Relaxed surfaces of NaCa2Mg8Rh4 (I4/mmm)

Miller indices refer to the conventional cell with roughly a = 9.4 Å, c = 13.3 Å. A slab's termination, or an adsorbate's site, needn't be the most stable one. Unless it was free, the lattice is the bulk crystal's, which may come from another functional.

A (101) slab (8 Ca, 32 Mg, 4 Na and 16 Rh atoms), relaxed in r2SCAN with the first 23 atoms held:
60
Lattice="9.3612 0 0 -4.6806 8.1625 0 0 0 29.0532" pbc="T T F"
Rh 0 2.795 12.265
Rh 4.681 2.795 12.265
Rh -2.34 6.876 12.265
Rh 2.34 6.876 12.265
Mg 0 0.051 13.386
Mg 0 7.36 13.49
Mg -1.614 4.633 13.552
Mg 1.614 4.633 13.552
Ca 2.748 1.686 13.848
Ca 6.613 1.686 13.848
Na 4.681 5.094 13.874
Mg 0 2.68 15.226
Mg -2.492 6.959 15.179
Mg 2.492 6.959 15.179
Rh 0 0.111 16.099
Rh 4.681 0.111 16.099
Mg 4.681 2.875 16.064
Rh -2.34 4.192 16.099
Rh 2.34 4.192 16.099
Mg 0 5.509 16.135
Mg 2.188 1.425 17.019
Mg 7.173 1.425 17.019
Mg 4.681 5.704 16.972
Mg -2.143 4.247 7.565
Mg 2.143 4.247 7.565
Mg 0 7.956 7.668
Mg 0 0.02 8.088
Mg 4.681 2.718 8.169
Rh 2.344 1.449 8.55
Rh 7.017 1.449 8.55
Rh 4.681 5.379 8.648
Rh 0 5.451 8.622
Mg 0 2.798 9.138
Mg -2.28 6.809 9.236
Mg 2.28 6.809 9.236
Na 4.681 0.523 10.615
Ca 2.768 3.84 10.593
Ca 6.593 3.84 10.593
Mg 1.593 0.936 10.966
Mg 7.768 0.936 10.966
Mg 4.681 6.336 11.074
Mg 0 5.534 11.175
Na 0 3.32 18.112
Mg 4.681 1.043 18.567
Ca -1.897 6.67 18.559
Ca 1.897 6.67 18.559
Mg 3.038 3.785 18.671
Mg 6.324 3.785 18.671
Mg 0 0.173 18.761
Rh 2.376 1.518 19.841
Rh 6.986 1.518 19.841
Rh 4.681 5.624 20.085
Rh 0 5.091 20.281
Mg 0 2.38 20.795
Mg 4.681 2.629 20.866
Mg -3.216 7.726 21.288
Mg 3.216 7.726 21.288
Na 0 7.734 21.573
Ca -2.255 4.57 21.698
Ca 2.255 4.57 21.698

A (001) slab (8 Ca, 32 Mg, 4 Na and 16 Rh atoms), relaxed in r2SCAN with the first 25 atoms held:
60
Lattice="9.3612 0 0 0 9.3612 0 0 0 26.79" pbc="T T F"
Rh 2.34 2.34 10.854
Rh 7.021 2.34 10.854
Rh 2.34 7.021 10.854
Rh 7.021 7.021 10.854
Na 4.681 4.681 11.391
Mg 4.681 1.614 11.953
Mg 1.614 4.681 11.953
Mg 7.747 4.681 11.953
Mg 4.681 7.747 11.953
Mg 2.188 0 12.593
Mg 7.173 0 12.593
Mg 0 2.188 12.593
Mg 0 7.173 12.593
Rh 0 0 14.197
Rh 4.681 0 14.197
Ca 2.748 2.748 14.197
Ca 6.613 2.748 14.197
Rh 0 4.681 14.197
Rh 4.681 4.681 14.197
Ca 2.748 6.613 14.197
Ca 6.613 6.613 14.197
Mg 2.188 0 15.802
Mg 7.173 0 15.802
Mg 0 2.188 15.802
Mg 0 7.173 15.802
Ca 1.993 1.993 7.171
Ca 7.368 1.993 7.171
Ca 1.993 7.368 7.171
Ca 7.368 7.368 7.171
Rh 4.681 0 7.821
Rh 0 4.681 7.821
Rh 4.681 4.681 7.782
Rh 0 0 7.877
Mg 4.681 2.437 9.112
Mg 2.437 4.681 9.112
Mg 6.924 4.681 9.112
Mg 4.681 6.924 9.112
Mg 2.855 0 9.634
Mg 6.506 0 9.634
Mg 0 2.855 9.634
Mg 0 6.506 9.634
Na 0 0 10.561
Mg 4.681 1.568 16.442
Mg 1.568 4.681 16.442
Mg 7.793 4.681 16.442
Mg 4.681 7.793 16.442
Na 4.681 4.681 16.897
Rh 2.356 2.356 17.617
Rh 7.005 2.356 17.617
Rh 2.356 7.005 17.617
Rh 7.005 7.005 17.617
Na 0 0 18.08
Mg 2.933 0 18.726
Mg 6.429 0 18.726
Mg 0 2.933 18.726
Mg 0 6.429 18.726
Mg 4.681 2.523 19.133
Mg 2.523 4.681 19.133
Mg 6.838 4.681 19.133
Mg 4.681 6.838 19.133

A (110) slab (8 Ca, 32 Mg, 4 Na and 16 Rh atoms), relaxed in r2SCAN with the first 22 atoms held:
60
Lattice="9.4093 0 0 -0.096 9.4088 0 0 0 28.2587" pbc="T T F"
Rh 0 0 12.582
Rh 4.705 0 12.582
Ca 1.923 1.942 12.582
Na 7.415 1.974 12.582
Rh -0.048 4.704 12.582
Rh 4.657 4.704 12.582
Na 1.899 7.434 12.582
Ca 7.391 7.466 12.582
Mg 4.708 2.476 14.129
Mg 2.428 4.733 14.129
Mg 6.886 4.675 14.129
Mg 4.605 6.933 14.129
Mg 6.289 0.038 14.75
Mg 9.34 3.12 14.75
Mg -0.026 6.289 14.75
Mg 3.024 9.371 14.75
Ca 0 0 15.315
Rh 2.328 2.352 15.892
Rh 7.033 2.352 15.892
Rh 2.28 7.057 15.892
Rh 6.985 7.057 15.892
Ca 4.657 4.704 16.468
Mg 7.048 0.062 7.696
Mg 9.323 2.36 7.696
Mg 4.411 1.639 8.101
Mg 7.719 4.981 8.101
Mg 1.522 4.851 8.175
Mg 4.478 7.837 8.175
Ca 4.619 4.742 8.765
Rh 6.93 2.455 9.035
Rh 2.245 2.503 9.401
Rh 6.833 7.138 9.401
Rh 2.455 6.884 9.548
Ca 0.101 9.214 9.68
Mg 3.172 0.012 10.377
Mg 9.333 6.237 10.377
Mg 6.379 0.155 10.467
Mg 9.223 3.029 10.467
Mg 4.699 2.5 11.019
Mg 6.861 4.685 11.019
Mg 2.385 4.703 11.09
Mg 4.635 6.976 11.09
Mg 4.689 1.577 16.913
Mg 7.784 4.703 16.913
Mg 1.487 4.68 17.084
Mg 4.649 7.874 17.084
Mg 2.254 0.094 17.617
Mg 9.242 7.154 17.617
Mg 7.109 0.11 17.926
Mg 9.275 2.299 17.926
Rh 6.347 3.031 18.371
Rh 4.515 0.203 19.066
Rh 9.156 4.892 19.066
Rh 0.009 9.305 19.073
Na 2.698 6.643 19.207
Ca 3.6 2.851 19.483
Ca 6.499 5.78 19.483
Mg 2.24 0.015 20.517
Mg 9.321 7.168 20.517
Na 7.642 1.749 20.7

A (112) slab (12 Ca, 48 Mg, 6 Na and 24 Rh atoms), relaxed in r2SCAN with the first 30 atoms held:
90
Lattice="9.4093 0 0 0 13.2387 0 0 0 27.5866" pbc="T T F"
Mg 4.779 4.451 12.214
Mg 4.779 8.788 12.214
Na 2.091 0 12.604
Ca 7.583 0 12.572
Mg 0.148 5.072 12.858
Mg 0.148 8.167 12.858
Rh 2.472 3.31 12.982
Rh 7.177 3.31 12.982
Rh 2.472 9.929 12.982
Rh 7.177 9.929 12.982
Mg 4.797 1.547 13.106
Mg 4.797 11.691 13.106
Na 2.854 6.619 13.36
Ca 6.771 6.619 13.392
Mg 0.166 2.168 13.75
Mg 0.166 11.07 13.75
Rh 0.144 0 15.334
Rh 4.849 0 15.334
Mg 2.62 1.547 15.305
Ca 4.849 3.886 15.334
Mg 1.728 4.451 15.296
Rh 0.144 6.619 15.334
Rh 4.849 6.619 15.334
Mg 1.728 8.788 15.296
Ca 4.849 9.352 15.334
Mg 2.62 11.691 15.305
Mg 7.078 1.547 15.363
Mg 7.969 4.451 15.372
Mg 7.969 8.788 15.372
Mg 7.078 11.691 15.363
Mg 0.07 2.539 7.28
Mg 0.07 10.699 7.28
Na 6.785 6.619 7.579
Ca 2.734 6.619 7.778
Mg 4.817 1.747 8.163
Mg 4.817 11.492 8.163
Na 7.566 0 8.465
Rh 2.325 3.428 8.535
Rh 7.245 3.392 8.537
Rh 2.325 9.811 8.535
Rh 7.245 9.847 8.537
Ca 1.973 0 8.581
Mg 0.017 5.053 8.566
Mg 0.017 8.186 8.566
Mg 4.824 4.481 8.965
Mg 4.824 8.758 8.965
Rh 4.779 0 10.347
Ca 0.067 2.697 10.542
Rh 4.766 6.619 10.542
Ca 0.067 10.542 10.542
Rh 0.115 0 10.622
Mg 6.386 2.14 10.618
Mg 7.234 5.084 10.602
Mg 7.234 8.155 10.602
Mg 6.386 11.098 10.618
Mg 3.173 2.126 10.678
Mg 2.339 5.068 10.672
Rh 0.086 6.619 10.669
Mg 2.339 8.171 10.672
Mg 3.173 11.112 10.678
Mg 0.134 1.999 17.096
Mg 0.134 11.239 17.096
Ca 2.974 6.619 17.302
Na 6.889 6.619 17.264
Mg 4.859 1.637 17.481
Mg 4.859 11.601 17.481
Na 7.292 0 17.577
Rh 7.311 3.265 17.821
Mg 0.189 5.007 17.819
Mg 0.189 8.231 17.819
Rh 7.311 9.974 17.821
Rh 2.542 3.292 17.907
Rh 2.542 9.947 17.907
Ca 2.248 0 18.347
Mg 5.01 4.449 18.42
Mg 5.01 8.79 18.42
Rh 9.1 0 19.407
Rh 4.838 0 19.534
Rh 0.284 6.619 19.835
Rh 4.906 6.619 19.773
Mg 6.863 1.586 19.903
Mg 7.392 5.129 19.935
Mg 7.392 8.109 19.935
Mg 6.863 11.653 19.903
Mg 2.578 5.165 20.029
Mg 2.578 8.074 20.029
Mg 3.78 2.267 20.165
Ca 0.433 2.643 20.185
Ca 0.433 10.595 20.185
Mg 3.78 10.972 20.165

A (103) slab (12 Ca, 48 Mg, 6 Na and 24 Rh atoms), relaxed in r2SCAN with the first 36 atoms held:
90
Lattice="9.3612 0 0 -4.6806 15.5528 0 0 0 27.2181" pbc="T T F"
Mg 2.188 2.185 11.391
Mg 7.173 2.185 11.391
Mg 4.681 0.453 11.507
Mg 4.681 10.835 11.535
Ca 2.748 5.356 11.658
Ca 6.613 5.356 11.658
Mg 0 0.21 12.332
Na 0 12.996 12.318
Rh 0 2.875 12.84
Rh 4.681 2.875 12.84
Rh -2.34 10.652 12.84
Rh 2.34 10.652 12.84
Mg -3.066 13.237 12.826
Mg 3.066 13.237 12.826
Mg -1.614 8.066 12.853
Mg 1.614 8.066 12.853
Mg 0 5.541 13.347
Na 4.681 8.308 13.361
Ca 2.748 0.394 14.021
Ca 6.613 0.394 14.021
Mg 0 10.469 14.144
Mg 4.681 5.298 14.172
Mg 2.188 3.565 14.288
Mg 7.173 3.565 14.288
Mg 4.681 11.262 14.475
Rh 2.34 6.426 14.852
Rh 7.021 6.426 14.852
Rh 0 14.202 14.852
Rh 4.681 14.202 14.852
Mg 0 1.589 15.229
Mg -2.492 9.287 15.416
Mg 2.492 9.287 15.416
Mg 0 7.554 15.532
Mg 4.681 2.383 15.56
Ca -1.933 12.458 15.683
Ca 1.933 12.458 15.683
Na 4.681 4.237 7.185
Mg 0 3.643 7.64
Mg 0 8.659 8.55
Mg 1.924 6.015 8.741
Mg 7.437 6.015 8.741
Mg 2.999 1.008 8.786
Mg 6.362 1.008 8.786
Rh 2.213 3.51 9.119
Rh 7.149 3.51 9.119
Rh 0 11.217 9.063
Rh 4.681 11.171 9.132
Na 0 1.158 9.34
Mg 0 13.915 9.416
Rh 4.681 6.081 9.595
Ca 2.93 8.873 9.833
Ca 6.431 8.873 9.833
Mg 4.681 13.719 9.962
Mg 4.681 3.428 10.058
Mg -2.254 12.039 10.13
Mg 2.254 12.039 10.13
Mg 0 4.221 10.486
Rh 0 7.107 10.692
Rh -2.353 14.9 10.804
Rh 2.353 14.9 10.804
Mg 0 10.034 11.254
Na 0 4.576 16.056
Mg 4.681 7.236 16.346
Mg -3.14 15.207 16.784
Mg 3.14 15.207 16.784
Mg 2.875 4.795 16.906
Mg 6.486 4.795 16.906
Rh 0 9.958 16.859
Rh 2.355 2.189 17.034
Rh 7.006 2.189 17.034
Rh 4.681 9.875 16.983
Mg 4.681 12.636 17.255
Na 0 15.285 17.401
Mg 0 2.608 18.225
Ca -1.749 7.573 18.158
Ca 1.749 7.573 18.158
Mg -2.595 10.821 18.337
Mg 2.595 10.821 18.337
Mg 4.681 2.88 18.408
Mg 0 12.341 18.512
Rh -2.43 13.506 18.518
Rh 2.43 13.506 18.518
Rh 0 5.326 18.637
Rh 4.681 5.705 18.625
Mg 4.681 8.329 19.159
Mg 2.383 0.616 19.294
Mg 6.978 0.616 19.294
Mg 4.681 14.015 19.738
Ca 2.262 4.544 20.023
Ca 7.099 4.544 20.023

A (114) slab (16 Ca, 64 Mg, 8 Na and 32 Rh atoms), relaxed in r2SCAN with the first 42 atoms held:
120
Lattice="13.2387 0 0 6.6193 14.8318 0 0 0 26.7028" pbc="T T F"
Rh 6.619 1.568 11.252
Rh 13.239 1.568 11.252
Rh 9.929 8.984 11.252
Rh 16.548 8.984 11.252
Ca 13.239 8.47 11.512
Mg 2.168 3.083 11.719
Mg 11.07 3.083 11.719
Mg 11.691 11.281 11.89
Mg 14.786 11.281 11.89
Mg 5.072 3.925 12.01
Mg 8.167 3.925 12.01
Na 6.619 13.204 12.265
Mg 4.451 1.045 12.748
Mg 8.788 1.045 12.748
Ca 2.733 6.03 12.745
Rh 6.619 6.03 12.745
Ca 10.506 6.03 12.745
Rh 13.239 6.03 12.745
Mg 8.788 11.015 12.741
Mg 17.69 11.015 12.741
Rh 9.929 13.446 12.745
Rh 16.548 13.446 12.745
Na 13.239 13.688 13.224
Mg 5.072 8.135 13.479
Mg 8.167 8.135 13.479
Mg 1.547 0.78 13.599
Mg 11.691 0.78 13.599
Mg 11.07 8.978 13.77
Mg 15.407 8.978 13.77
Ca 13.239 3.591 13.977
Rh 3.31 3.076 14.237
Rh 9.929 3.076 14.237
Rh 6.619 10.492 14.237
Rh 13.239 10.492 14.237
Ca 6.619 2.561 14.497
Mg 11.07 12.006 14.703
Mg 15.407 12.006 14.703
Mg 5.072 5.372 14.874
Mg 8.167 5.372 14.874
Mg 8.167 12.849 14.995
Mg 18.311 12.849 14.995
Na 13.239 7.296 15.25
Mg 11.711 5.218 7.738
Mg 14.766 5.218 7.738
Mg 4.623 5.809 7.823
Mg 8.616 5.809 7.823
Mg 11.607 12.709 7.801
Mg 14.87 12.709 7.801
Ca 6.619 0.646 8.009
Ca 6.619 13.991 8.211
Rh 13.239 7.383 8.603
Mg 4.782 9.038 8.573
Mg 8.457 9.038 8.573
Rh 10.04 14.75 8.599
Rh 16.437 14.75 8.599
Rh 6.619 7.237 8.674
Mg 1.635 2.258 8.881
Mg 11.603 2.258 8.881
Rh 6.619 11.074 8.891
Mg 11.735 9.738 9.016
Mg 14.743 9.738 9.016
Na 6.619 4.199 9.366
Mg 4.401 2.105 9.729
Mg 8.837 2.105 9.729
Rh 3.276 4.532 9.703
Rh 9.963 4.532 9.703
Rh 13.239 11.882 9.668
Ca 9.184 11.967 9.739
Ca 17.293 11.967 9.739
Mg 10.959 7.016 9.78
Mg 15.518 7.016 9.78
Na 13.239 4.78 10.322
Mg 11.675 14.031 10.539
Mg 14.802 14.031 10.539
Mg 5.048 6.671 10.679
Mg 8.191 6.671 10.679
Mg 2.142 0.068 10.821
Mg 11.096 0.068 10.821
Ca 6.619 9.487 11.058
Na 6.619 7.692 15.714
Mg 10.997 5.12 15.797
Mg 15.48 5.12 15.797
Rh 3.375 7.549 15.77
Rh 9.864 7.549 15.77
Rh 13.239 0.038 15.874
Ca 4.171 0.203 15.892
Ca 9.068 0.203 15.892
Mg 4.647 9.898 15.936
Mg 8.592 9.898 15.936
Mg 1.539 2.21 16.377
Mg 11.7 2.21 16.377
Mg 11.651 9.698 16.46
Mg 14.826 9.698 16.46
Rh 6.619 4.683 16.88
Mg 4.502 3.19 16.994
Mg 8.737 3.19 16.994
Rh 9.892 11.988 17.027
Rh 16.586 11.988 17.027
Rh 6.619 1.523 17.247
Rh 13.239 4.692 17.191
Ca 13.239 12.205 17.574
Ca 6.619 11.624 17.714
Mg 4.974 6.662 17.784
Mg 8.264 6.662 17.784
Mg 8.539 14.215 17.831
Mg 17.939 14.215 17.831
Mg 11.738 7.058 17.892
Mg 14.74 7.058 17.892
Rh 6.619 9.004 18
Rh 3 1.666 18.383
Rh 10.239 1.666 18.383
Rh 13.239 9.204 18.402
Mg 1.914 4.014 18.785
Mg 11.324 4.014 18.785
Ca 9.613 9.82 18.906
Ca 16.865 9.82 18.906
Mg 5.062 0.324 18.952
Mg 8.177 0.324 18.952
Na 13.239 1.492 19.319
Na 6.619 3.467 19.522

A (301) slab (16 Ca, 64 Mg, 8 Na and 32 Rh atoms), relaxed in r2SCAN with the first 48 atoms held:
120
Lattice="9.3612 0 0 -4.6806 20.6005 0 0 0 28.2702" pbc="T T F"
Mg 0 7.578 11.983
Ca 2.748 5.888 12.163
Ca 6.613 5.888 12.163
Mg -2.188 17.974 12.161
Mg 2.188 17.974 12.161
Rh 2.34 9.237 12.526
Rh 7.021 9.237 12.526
Rh 0 19.537 12.526
Rh 4.681 19.537 12.526
Mg 2.492 0.499 12.89
Mg 6.869 0.499 12.89
Ca -1.933 12.586 12.888
Ca 1.933 12.586 12.888
Mg 4.681 10.896 13.069
Na 4.681 2.716 13.407
Mg 1.614 3.263 13.535
Mg 7.747 3.263 13.535
Mg 0 10.142 13.483
Mg 4.681 16.985 13.588
Mg 4.681 14.021 13.798
Rh 0 5.449 14.045
Rh 4.681 5.449 14.045
Rh -2.34 15.749 14.045
Rh 2.34 15.749 14.045
Mg 0 17.477 14.292
Mg 0 14.514 14.502
Mg 0 0.755 14.607
Mg -1.614 7.635 14.555
Mg 1.614 7.635 14.555
Na 4.681 8.182 14.683
Mg 4.681 0.002 15.021
Mg 2.492 10.399 15.2
Mg 6.869 10.399 15.2
Ca -2.748 18.913 15.202
Ca 2.748 18.913 15.202
Rh 2.34 1.661 15.564
Rh 7.021 1.661 15.564
Rh 0 11.961 15.564
Rh 4.681 11.961 15.564
Ca 2.748 5.01 15.927
Ca 6.613 5.01 15.927
Mg -2.492 13.524 15.929
Mg 2.492 13.524 15.929
Mg 0 3.32 16.107
Na 4.681 15.74 16.446
Mg 4.681 2.566 16.521
Mg -1.614 16.288 16.574
Mg 1.614 16.288 16.574
Mg 0.006 11.077 7.242
Mg 0.003 8.277 7.888
Mg 4.683 11.44 8.051
Mg 4.681 8.579 8.187
Rh 2.318 10.11 8.17
Rh 7.05 10.11 8.167
Ca -2.059 13.183 8.877
Ca 2.068 13.191 8.883
Mg 4.688 15.395 9.042
Mg -0.003 15.694 9.13
Mg 2.18 4.987 9.178
Mg 7.183 4.986 9.178
Rh 0.001 6.437 9.71
Rh -2.321 16.993 9.704
Rh 2.322 16.984 9.706
Ca -2.633 20.22 9.727
Ca 2.632 20.22 9.73
Rh 4.68 6.423 9.821
Mg 2.245 7.995 9.814
Mg 7.118 7.994 9.811
Mg 0.001 18.364 10.128
Na 0.002 10.428 10.327
Mg 4.681 3.841 10.36
Mg 3.112 10.763 10.512
Mg 6.254 10.759 10.51
Mg 4.68 17.841 10.494
Rh 4.687 13.058 10.698
Rh 0 13.411 10.72
Mg 4.68 1.081 10.933
Rh 2.352 2.639 11.053
Rh 7.011 2.642 11.051
Mg 0 4.283 11.177
Mg 0 1.423 11.433
Mg -2.922 15.151 11.424
Mg 2.939 15.151 11.429
Mg 4.681 8.304 11.639
Na 0.007 15.858 11.929
Mg -0.02 9.399 16.524
Mg -0.005 6.468 16.816
Rh -0.124 18.516 16.902
Rh 2.267 8.225 17.29
Rh 7.07 8.207 17.28
Mg 4.663 9.976 17.33
Mg 4.668 7.042 17.526
Mg -0.154 13.813 17.505
Mg 3.283 0.076 17.61
Mg 1.729 20.419 17.579
Na 0.041 0.43 17.848
Rh 3.466 18.049 17.827
Mg 4.587 13.079 18.056
Mg 7.114 2.946 18.199
Mg 2.237 2.978 18.225
Rh 4.673 4.522 18.205
Ca 1.799 11.346 18.207
Ca -1.898 11.343 18.291
Rh -0.006 4.474 18.401
Rh -2.641 14.779 18.493
Rh 2.012 14.552 18.657
Mg 2.278 5.907 18.9
Mg 7.07 5.88 18.896
Ca -2.823 17.858 18.942
Mg 4.201 15.734 19.31
Ca 1.372 17.713 19.361
Na -0.009 8.123 19.495
Mg 6.167 8.874 19.737
Mg 3.162 8.969 19.744
Rh 4.732 11.101 19.766
Rh 0.131 12.835 19.858
Mg -0.588 15.208 20.018
Mg -2.911 13.142 20.539
Mg 2.776 12.897 20.626
Na -0.393 11.001 21.864

A (211) slab (12 Ca, 48 Mg, 6 Na and 24 Rh atoms), relaxed in r2SCAN with the first 32 atoms held:
90
Lattice="9.4093 0 0 -4.5606 15.5884 0 0 0 28.3652" pbc="T T F"
Ca 4.753 5.909 11.982
Mg 0.044 8.654 11.96
Ca -2.638 13.83 12.678
Na 2.854 13.801 12.665
Mg 4.822 8.974 12.796
Mg 0.07 3.745 12.865
Mg -2.133 10.646 12.894
Mg 2.325 10.698 12.919
Mg 4.701 2.899 13.153
Rh 0 0 13.503
Rh 4.705 0 13.503
Rh -2.28 7.794 13.503
Rh 2.424 7.794 13.503
Mg 0.148 12.69 13.853
Mg 2.524 4.89 14.087
Mg 6.982 4.943 14.112
Mg 4.779 11.843 14.141
Mg 0.026 6.614 14.21
Na 1.995 1.788 14.341
Ca 7.487 1.759 14.328
Mg 4.804 6.934 15.046
Ca 0.096 9.679 15.024
Mg 1.728 14.633 15.45
Rh 0.048 4.259 15.501
Rh 4.753 4.259 15.501
Mg 6.385 9.405 15.519
Rh -2.232 12.053 15.501
Rh 2.472 12.053 15.501
Mg -1.44 14.702 15.482
Mg 3.217 9.473 15.551
Mg 4.701 1.584 15.955
Ca 4.849 14.428 15.977
Na 1.734 6.143 7.317
Rh 4.715 2.953 7.924
Ca 5.822 5.391 8.455
Mg 4.63 0.375 8.68
Mg 7.011 2.104 8.908
Mg 2.417 2.432 8.993
Mg 0.069 9.824 9.29
Rh 3.082 5.145 9.586
Rh 0.277 7.203 9.729
Rh 2.394 14.927 9.717
Mg 0.14 4.386 9.824
Mg 4.785 13.639 9.937
Rh -2.201 14.909 9.891
Ca 2.935 8.45 10.021
Mg -2.068 12.144 10.12
Na 6.631 8.917 10.181
Mg 2.309 12.104 10.184
Mg 4.783 3.242 10.372
Ca 0.004 1.067 10.919
Mg 0.146 14.033 10.959
Rh 7.194 3.551 11.435
Mg -1.523 6.196 11.402
Rh 0.092 11.314 11.455
Rh 4.836 11.337 11.499
Mg 6.323 0.882 11.594
Rh 2.39 3.541 11.591
Mg 1.645 6.134 11.591
Mg 3.081 0.974 11.666
Na -1.831 6.79 16.641
Ca 1.937 6.765 16.728
Mg 0.089 1.888 16.829
Mg 0.152 12.377 16.769
Mg 2.515 3.568 16.86
Mg 6.966 3.591 16.884
Mg 4.767 11.404 17.053
Rh 7.146 0.671 17.536
Rh 2.442 0.747 17.636
Rh 4.821 8.533 17.669
Mg 4.795 5.685 17.815
Mg -0.057 4.819 18.088
Mg 2.757 13.44 18.107
Mg -2.323 13.609 18.061
Mg 0.246 15.198 18.266
Na 1.74 10.148 18.365
Ca -1.916 10.346 18.425
Rh 0.133 7.334 18.895
Ca 4.723 2.676 19.012
Mg 4.903 15.392 19.021
Rh 2.463 4.962 19.226
Rh 5.013 12.682 19.19
Rh 6.923 4.8 19.326
Mg 6.767 7.383 19.431
Mg 7.849 2.378 19.551
Mg 1.593 2.503 19.565
Mg 2.799 7.517 19.591
Mg 4.572 10.143 19.72
Mg 4.699 5.295 20.738
Ca 0.04 5.615 20.965

A (111) slab (16 Ca, 64 Mg, 8 Na and 32 Rh atoms), relaxed in r2SCAN with the first 43 atoms held:
120
Lattice="13.2387 0 0 -6.6193 14.9229 0 0 0 26.3956" pbc="T T F"
Na 0 2.515 11.204
Rh 3.31 2.997 11.443
Rh 9.929 2.997 11.443
Rh 0 10.458 11.443
Rh 6.619 10.458 11.443
Na 6.619 3.478 11.681
Mg 4.451 8.967 11.978
Mg 8.788 8.967 11.978
Mg 5.072 0.752 12.058
Mg 8.167 0.752 12.058
Mg -1.547 8.118 12.25
Mg 1.547 8.118 12.25
Ca 6.619 13.711 12.409
Mg 2.168 1.05 12.898
Mg 11.07 1.05 12.898
Rh 0 5.993 12.926
Ca 3.886 5.993 12.926
Rh 6.619 5.993 12.926
Ca 9.352 5.993 12.926
Rh -3.31 13.455 12.926
Rh 3.31 13.455 12.926
Mg -2.168 10.937 12.953
Mg 2.168 10.937 12.953
Ca 0 13.199 13.443
Mg -1.547 3.869 13.601
Mg 1.547 3.869 13.601
Mg 5.072 11.235 13.793
Mg 8.167 11.235 13.793
Mg 4.451 3.02 13.873
Mg 8.788 3.02 13.873
Na 6.619 8.509 14.171
Rh 0 1.529 14.409
Rh 6.619 1.529 14.409
Rh -3.31 8.99 14.409
Rh 3.31 8.99 14.409
Na 0 9.471 14.647
Mg 4.451 0.037 14.944
Mg 8.788 0.037 14.944
Mg -1.547 6.745 15.024
Mg 1.547 6.745 15.024
Mg -5.072 14.111 15.217
Mg 5.072 14.111 15.217
Ca 6.619 4.781 15.375
Ca 0 2.792 6.604
Mg 5.054 6.788 7.845
Mg 8.185 6.788 7.845
Mg -2.115 5.911 7.933
Mg 2.115 5.911 7.933
Na 0 11.326 8.009
Mg -1.572 14.11 8.014
Mg 1.572 14.11 8.014
Na 6.619 12.789 8.257
Rh 0 4.647 8.719
Rh 6.619 4.769 8.718
Rh 0 1.302 8.762
Rh -3.243 12.143 8.764
Rh 3.243 12.143 8.764
Mg 2.022 2.989 9.091
Mg 11.216 2.989 9.091
Mg 4.97 9.751 9.086
Mg 8.269 9.751 9.086
Mg 5.13 2.23 9.291
Mg 8.108 2.23 9.291
Ca 0 7.688 9.464
Ca -4.152 14.845 9.755
Ca 4.152 14.845 9.755
Rh 6.619 0.072 9.887
Rh 3.328 7.486 9.852
Rh 9.911 7.486 9.852
Mg -2.185 9.997 9.868
Mg 2.185 9.997 9.868
Mg 4.389 4.962 10.013
Mg 8.85 4.962 10.013
Ca 6.619 7.181 10.524
Mg -1.566 12.82 10.663
Mg 1.566 12.82 10.663
Mg -1.558 5.282 10.888
Mg 1.558 5.282 10.888
Mg -4.429 11.922 10.981
Mg 4.429 11.922 10.981
Mg 2.238 2.011 15.841
Mg 11 2.011 15.841
Mg 4.477 7.12 15.877
Mg 8.762 7.12 15.877
Ca -2.562 11.974 15.875
Ca 2.562 11.974 15.875
Rh 6.619 12.107 15.904
Rh 3.322 4.547 16.088
Rh 9.917 4.547 16.088
Ca 0 4.172 16.301
Mg 5.087 10.023 16.531
Mg 8.151 10.023 16.531
Rh 0 14.564 16.633
Mg 5.121 2.081 16.784
Mg 8.118 2.081 16.784
Mg -2.284 8.912 16.92
Mg 2.284 8.912 16.92
Rh 0 7.638 17.023
Rh 3.284 0.047 17.216
Rh 9.955 0.047 17.216
Rh 6.619 7.717 17.459
Na 0 0.743 17.816
Mg -4.872 12.778 17.937
Mg 4.872 12.778 17.937
Mg -1.703 5.998 18.123
Mg 1.703 5.998 18.123
Rh 6.619 3.59 18.181
Mg 5.027 5.555 18.193
Mg 8.212 5.555 18.193
Rh -3.081 10.88 18.338
Rh 3.081 10.88 18.338
Mg -1.655 13.337 18.429
Mg 1.655 13.337 18.429
Ca 2.676 2.879 18.827
Ca 10.563 2.879 18.827
Ca 0 10.128 18.77
Rh 0 4.039 18.885
Mg 4.754 8.77 19.025
Mg 8.484 8.77 19.025
Na 6.619 1.09 19.48
